Relaxed crystal structures

AuScTe3 (P63/mmc), relaxed in r2SCAN+rVV10:
{"group": "P6_3/mmc", "cell": {"a": 4.443, "c": 18.131}, "sites": [["Au", "2b", 0, 0, 0.25], ["Sc", "2a", 0, 0, 0], ["Te", "2c", "1/3", "2/3", 0.25], ["Te", "4f", "1/3", "2/3", 0.5802]]}

AuScTe3 (R-3m), relaxed in r2SCAN+rVV10:
{"group": "R-3m", "cell": {"a": 4.156, "c": 58.557}, "sites": [["Au", "3a", 0, 0, 0], ["Au", "3b", 0, 0, 0.5], ["Sc", "6c", 0, 0, 0.4047], ["Te", "6c", 0, 0, 0.0437], ["Te", "6c", 0, 0, 0.2334], ["Te", "6c", 0, 0, 0.1423]]}

AuScTe3 (C2/m), relaxed in r2SCAN+rVV10:
{"group": "C2/m", "cell": {"a": 18.468, "b": 4.064, "c": 7.986, "beta": 96.61}, "sites": [["Au", "2a", 0, 0, 0], ["Au", "2d", 0, 0.5, 0.5], ["Sc", "4i", 0.8342, 0, 0.0931], ["Te", "4i", 0.907, 0, 0.4359], ["Te", "4i", 0.4096, 0, -0.1101], ["Te", "4i", 0.2494, 0, 0.2372]]}

AuScTe3 (P2/m), relaxed in r2SCAN+rVV10:
{"group": "P2/m", "cell": {"a": 4.206, "b": 4.054, "c": 8.621, "beta": 92.28}, "sites": [["Sc", "1a", 0, 0, 0], ["Te", "1e", 0.5, 0.5, 0], ["Au", "1f", 0, 0.5, 0.5], ["Te", "2m", 0.2033, 0, 0.3275]]}

AuScTe3 (C2/m), no spin, relaxed in r2SCAN+rVV10:
{"group": "C2/m", "cell": {"a": 19.24, "b": 4.033, "c": 8.022, "beta": 101.06}, "sites": [["Sc", "2a", 0, 0, 0], ["Sc", "2c", 0, 0, 0.5], ["Te", "4i", 0.4659, 0, 0.234], ["Te", "4i", 0.1574, 0, 0.1022], ["Te", "4i", 0.1551, 0, 0.5399], ["Au", "4i", 0.6565, 0, 0.321]]}

AuScTe3 (P-1), relaxed in r2SCAN+rVV10:
{"group": "P-1", "cell": {"a": 4.189, "b": 6.96, "c": 10.606, "alpha": 84, "beta": 80.78, "gamma": 79.94}, "sites": [["Au", "1b", 0, 0, 0.5], ["Au", "1c", 0, 0.5, 0], ["Sc", "2i", 0.6632, 0.0683, 0.1581], ["Te", "2i", 0.595, 0.8131, 0.4013], ["Te", "2i", 0.0395, 0.3162, 0.2393], ["Te", "2i", 0.2475, 0.7762, 0.1051]]}

AuScTe3 (Cm), no spin, relaxed in r2SCAN+rVV10:
{"group": "Cm", "cell": {"a": 7.057, "b": 12.354, "c": 26.945, "beta": 97.07}, "sites": [["Sc", "2a", 0, 0, 0], ["Sc", "4b", 0.0047, 0.3369, -0.0003], ["Te", "2a", 0.7013, 0, 0.0649], ["Te", "4b", 0.6998, 0.3334, 0.0644], ["Sc", "2a", 0.3905, 0, 0.1248], ["Te", "2a", 0.0862, 0, 0.1892], ["Te", "4b", 0.0876, 0.3337, 0.1904], ["Sc", "2a", 0.7836, 0, 0.253], ["Sc", "4b", 0.782, 0.3359, 0.2531], ["Te", "2a", 0.4861, 0, 0.3186], ["Te", "4b", 0.4753, 0.33, 0.3173], ["Sc", "2a", 0.1679, 0, 0.374], ["Te", "2a", 0.888, 0, 0.4434], ["Te", "4b", 0.8446, 0.35, 0.4504], ["Au", "2a", 0.5438, 0, 0.5069], ["Au", "4b", 0.5562, 0.3456, 0.5067], ["Te", "2a", 0.2306, 0, 0.5922], ["Te", "4b", 0.2455, 0.3366, 0.5577], ["Au", "2a", 0.8846, 0, 0.6296], ["Te", "2a", 0.5517, 0, 0.674], ["Te", "4b", 0.5326, 0.3395, 0.7031], ["Au", "2a", 0.2273, 0, 0.7556], ["Au", "4b", 0.2217, 0.3373, 0.7539], ["Te", "2a", 0.8762, 0, 0.8151], ["Te", "4b", 0.9243, 0.3445, 0.8091], ["Au", "2a", 0.6069, 0, 0.88], ["Te", "2a", 0.3014, 0, 0.9355], ["Te", "4b", 0.3121, 0.3303, 0.9374]]}

AuScTe3 (P1), relaxed in r2SCAN+rVV10:
{"group": "P1", "cell": {"a": 7.205, "b": 7.197, "c": 50.441, "alpha": 90.63, "beta": 91.03, "gamma": 120.15}, "sites": [["Te", "1a", 0, 0, 0], ["Te", "1a", 0.3305, 0.6712, 0.0027], ["Te", "1a", 0.6712, 0.3354, 0.0021], ["Sc", "1a", 0.3378, 0.0156, 0.0341], ["Sc", "1a", 0.6759, 0.6769, 0.0335], ["Sc", "1a", 0.0078, 0.3312, 0.0339], ["Te", "1a", 0.6811, 0.0122, 0.0672], ["Te", "1a", 0.0141, 0.6813, 0.0667], ["Te", "1a", 0.3482, 0.3497, 0.0679], ["Sc", "1a", 0.021, 0.0178, 0.0998], ["Te", "1a", 0.3604, 0.024, 0.1328], ["Te", "1a", 0.6976, 0.6925, 0.1335], ["Te", "1a", 0.0289, 0.3553, 0.1335], ["Sc", "1a", 0.7024, 0.03, 0.1665], ["Sc", "1a", 0.0384, 0.7006, 0.1665], ["Sc", "1a", 0.3677, 0.3596, 0.1666], ["Te", "1a", 0.0448, 0.0359, 0.2004], ["Te", "1a", 0.3766, 0.7047, 0.1999], ["Te", "1a", 0.7086, 0.3679, 0.1998], ["Sc", "1a", 0.3844, 0.0429, 0.2327], ["Te", "1a", 0.7235, 0.0503, 0.2664], ["Te", "1a", 0.0608, 0.7182, 0.2664], ["Te", "1a", 0.3928, 0.3819, 0.2658], ["Sc", "1a", 0.07, 0.0584, 0.2994], ["Sc", "1a", 0.3994, 0.7227, 0.2994], ["Sc", "1a", 0.7288, 0.3878, 0.2995], ["Te", "1a", 0.406, 0.0638, 0.3333], ["Te", "1a", 0.7383, 0.728, 0.3327], ["Te", "1a", 0.0752, 0.3957, 0.3328], ["Sc", "1a", 0.414, 0.4027, 0.3657], ["Te", "1a", 0.0911, 0.0777, 0.3993], ["Te", "1a", 0.4228, 0.7408, 0.3993], ["Te", "1a", 0.7551, 0.4106, 0.3987], ["Sc", "1a", 0.4336, 0.0878, 0.4323], ["Sc", "1a", 0.7609, 0.7448, 0.4324], ["Sc", "1a", 0.0961, 0.4152, 0.4323], ["Te", "1a", 0.7702, 0.0859, 0.4658], ["Te", "1a", 0.1079, 0.759, 0.4657], ["Te", "1a", 0.4339, 0.4211, 0.4663], ["Sc", "1a", 0.7812, 0.4312, 0.4968], ["Te", "1a", 0.4893, 0.1359, 0.5369], ["Te", "1a", 0.7956, 0.7579, 0.5323], ["Te", "1a", 1.109, 0.4468, 0.5328], ["Au", "1a", 0.8222, 0.1414, 0.5648], ["Au", "1a", 0.1393, 0.7877, 0.5632], ["Au", "1a", 0.4946, 0.4685, 0.5646], ["Te", "1a", 0.1621, 0.1485, 0.5923], ["Te", "1a", 0.5055, 0.8079, 0.5925], ["Te", "1a", 0.8505, 0.4951, 0.5989], ["Te", "1a", 0.4848, 0.1304, 0.6399], ["Te", "1a", 0.8147, 0.79, 0.6368], ["Te", "1a", 1.1433, 0.4663, 0.6376], ["Au", "1a", 0.8368, 0.1489, 0.6676], ["Au", "1a", 0.1695, 0.8152, 0.6689], ["Au", "1a", 0.5061, 0.4813, 0.6676], ["Te", "1a", 0.1904, 0.1727, 0.6972], ["Te", "1a", 0.5342, 0.8317, 0.6978], ["Te", "1a", 0.8714, 0.5131, 0.7006], ["Te", "1a", 0.4756, 0.1191, 0.7423], ["Te", "1a", 0.8198, 0.7928, 0.74], ["Te", "1a", 0.1534, 0.4579, 0.7415], ["Te", "1a", 0.7478, 0.0692, 0.7816], ["Te", "1a", 1.0958, 0.7369, 0.7837], ["Te", "1a", 0.4328, 0.3956, 0.7828], ["Au", "1a", 0.1241, 0.0955, 0.8131], ["Au", "1a", 0.4565, 0.7655, 0.8132], ["Au", "1a", 0.8006, 0.4207, 0.8148], ["Te", "1a", 0.504, 0.1318, 0.8479], ["Te", "1a", 0.8139, 0.7773, 0.8411], ["Te", "1a", 0.1632, 0.4466, 0.8426], ["Te", "1a", 0.7543, 0.044, 0.8835], ["Te", "1a", 0.0813, 0.7409, 0.8899], ["Te", "1a", 0.3671, 0.3652, 0.9086], ["Au", "1a", 0.0657, 0.1306, 0.9486], ["Au", "1a", 0.5399, 0.2981, 0.952], ["Au", "1a", 0.9216, 0.3899, 0.9213], ["Au", "1a", 0.36, 0.5698, 0.953], ["Au", "1a", 0.772, 0.7101, 0.9236], ["Au", "1a", 0.1953, 0.8332, 0.9433], ["Au", "1a", 0.6345, 0.9875, 0.9403]]}

AuScTe3 (P21/m), relaxed in r2SCAN+rVV10:
{"group": "P2_1/m", "cell": {"a": 5.873, "b": 4.008, "c": 12.572, "beta": 101.21}, "sites": [["Sc", "2e", 0.2956, 0.25, 0.0854], ["Te", "2e", 0.7869, 0.25, 0.0855], ["Te", "2e", 0.7313, 0.25, 0.7449], ["Au", "2e", 0.5638, 0.25, 0.3385], ["Te", "2e", 0.2094, 0.25, 0.5429]]}

AuScTe3 (Pnma), relaxed in r2SCAN+rVV10:
{"group": "Pnma", "cell": {"a": 15.198, "b": 4.044, "c": 9.682}, "sites": [["Au", "4c", 0.1181, 0.25, 0.063], ["Sc", "4c", 0.0003, 0.25, 0.3307], ["Te", "4c", 0.117, 0.25, 0.5664], ["Te", "4c", 0.3621, 0.25, 0.7472], ["Te", "4c", 0.3648, 0.25, 0.3839]]}

AgScTe3 (Pnma), no spin, relaxed in r2SCAN+rVV10:
{"group": "Pnma", "cell": {"a": 13.059, "b": 4.359, "c": 10.362}, "sites": [["Ag", "4c", 0.0219, 0.25, 0.0881], ["Sc", "4c", 0.1247, 0.25, 0.4936], ["Te", "4c", 0.2797, 0.25, 0.8414], ["Te", "4c", 0.3419, 0.25, 0.5833], ["Te", "4c", 0.4423, 0.25, 0.1605]]}

AuScTe3 (Pnma), relaxed in r2SCAN+rVV10:
{"group": "Pnma", "cell": {"a": 12.85, "b": 4.171, "c": 10.931}, "sites": [["Au", "4c", 0.0504, 0.25, 0.0547], ["Sc", "4c", 0.1218, 0.25, 0.4993], ["Te", "4c", 0.2589, 0.25, 0.8639], ["Te", "4c", 0.333, 0.25, 0.6222], ["Te", "4c", 0.4491, 0.25, 0.1617]]}

AuScTe3 (Cmcm), relaxed in r2SCAN+rVV10:
{"group": "Cmcm", "cell": {"a": 4.035, "b": 19.1, "c": 8.024}, "sites": [["Sc", "4a", 0, 0, 0], ["Te", "4c", 0, 0.4662, 0.25], ["Te", "8f", 0, 0.1544, 0.0315], ["Au", "4c", 0, 0.6538, 0.25]]}

AuScTe3 (P21/m), relaxed in r2SCAN+rVV10:
{"group": "P2_1/m", "cell": {"a": 7.248, "b": 4.063, "c": 39.718, "beta": 88.69}, "sites": [["Au", "2e", 0.0867, 0.25, 0.0456], ["Au", "2e", 0.2016, 0.25, 0.1803], ["Au", "2e", 0.4012, 0.25, 0.955], ["Au", "2e", 0.8143, 0.25, 0.1401], ["Sc", "2e", 0.2286, 0.25, 0.5024], ["Sc", "2e", 0.2725, 0.25, 0.4125], ["Sc", "2e", 0.2947, 0.25, 0.3236], ["Sc", "2e", 0.2359, 0.25, 0.672], ["Te", "2e", 0.092, 0.25, 0.9021], ["Te", "2e", 0.3014, 0.25, 0.8193], ["Te", "2e", 0.4104, 0.25, 0.0745], ["Te", "2e", 0.6007, 0.25, 0.373], ["Te", "2e", 0.5776, 0.25, 0.5408], ["Te", "2e", 0.5406, 0.25, 0.7163], ["Te", "2e", 0.6606, 0.25, 0.8561], ["Te", "2e", 0.776, 0.25, 0.0119], ["Te", "2e", 0.9505, 0.25, 0.2899], ["Te", "2e", 0.929, 0.25, 0.4549], ["Te", "2e", 0.8938, 0.25, 0.6284], ["Te", "2e", 0.9268, 0.25, 0.7824]]}
